Relaxed structures from a DFT study of a free-standing (-101) film of 6 cation layers cut from monoclinic (P21/c) Hf0.5Zr0.5O2; Hf and Zr in alternate planes, bare

They can include metastable forms, forms that only their symmetry keeps from distorting, and reference structures, such as a clean host or a free molecule. Many lattices were held, and may come from another functional. Learned potentials proposed many of the starting structures, and made any amorphous part.

A film (6 Hf, 24 O and 6 Zr atoms), relaxed in r2SCAN+rVV10:
36
Lattice="5.2088 0 0 0 6.7262 0 0 0 25.2" pbc="T T F"
O 5.112 2.779 7.016
O 1.252 5.904 7.633
O 3.989 6.207 7.922
Hf 0.164 1.045 7.972
Zr 5.168 4.457 8.092
O 2.034 1.339 8.684
Zr 2.486 6.017 9.393
O 1.407 4.047 9.518
O 4.69 1.85 9.602
O 3.878 4.369 9.757
Hf 2.779 2.53 10.136
O 0.594 6.2 10.447
O 3.079 0.477 10.936
Hf 0.193 4.309 11.429
O 1.256 2.432 11.552
Zr 4.982 0.866 11.723
O 3.911 2.868 11.896
O 1.882 4.635 12.543
O 4.487 5.597 12.657
O 1.307 0.637 13.304
Zr 2.378 2.639 13.477
O 3.86 1.072 13.648
Hf 2.797 5.921 13.771
O 0.474 3.028 14.261
O 3.199 4.03 14.753
Hf 0.174 0.974 15.063
O 1.275 5.862 15.443
O 2.084 1.654 15.599
O 4.012 6.184 15.682
Zr 5.091 4.213 15.806
O 4.639 2.166 16.514
Zr 2.564 5.774 17.107
Hf 2.77 2.46 17.228
O 1.385 4.023 17.278
O 3.857 4.327 17.566
O 2.51 0.725 18.184

A film (6 Hf, 24 O and 6 Zr atoms), relaxed in r2SCAN+rVV10:
36
Lattice="5.2088 0 0 0 6.7262 0 0 0 25.1" pbc="T T F"
O 2.73 4.577 7.001
O 1.348 0.92 7.59
O 3.828 1.223 7.888
Zr 2.446 2.808 7.921
Hf 2.651 6.235 8.077
O 0.54 3.063 8.63
Hf 0.129 1.033 9.339
O 1.202 5.806 9.462
O 3.085 3.602 9.587
O 3.94 6.138 9.712
Zr 5.033 4.271 10.084
O 1.969 1.242 10.409
O 4.691 2.182 10.882
Zr 2.406 6.048 11.4
O 1.336 4.154 11.519
Hf 2.823 2.613 11.674
O 3.895 4.591 11.862
O 0.665 6.345 12.473
O 3.27 0.64 12.628
O 1.292 2.396 13.239
Hf 0.218 4.374 13.427
O 3.94 2.833 13.582
Zr 5.01 0.939 13.701
O 2.086 4.806 14.221
O 4.574 5.747 14.692
Zr 2.429 2.719 15.017
O 1.337 0.851 15.389
O 0.479 3.386 15.512
O 3.806 1.183 15.639
Hf 2.734 5.956 15.763
O 3.144 3.926 16.473
Hf 0.047 0.753 17.023
Zr 5.051 4.18 17.18
O 1.223 5.765 17.211
O 3.952 6.068 17.512
O 0.129 2.412 18.099
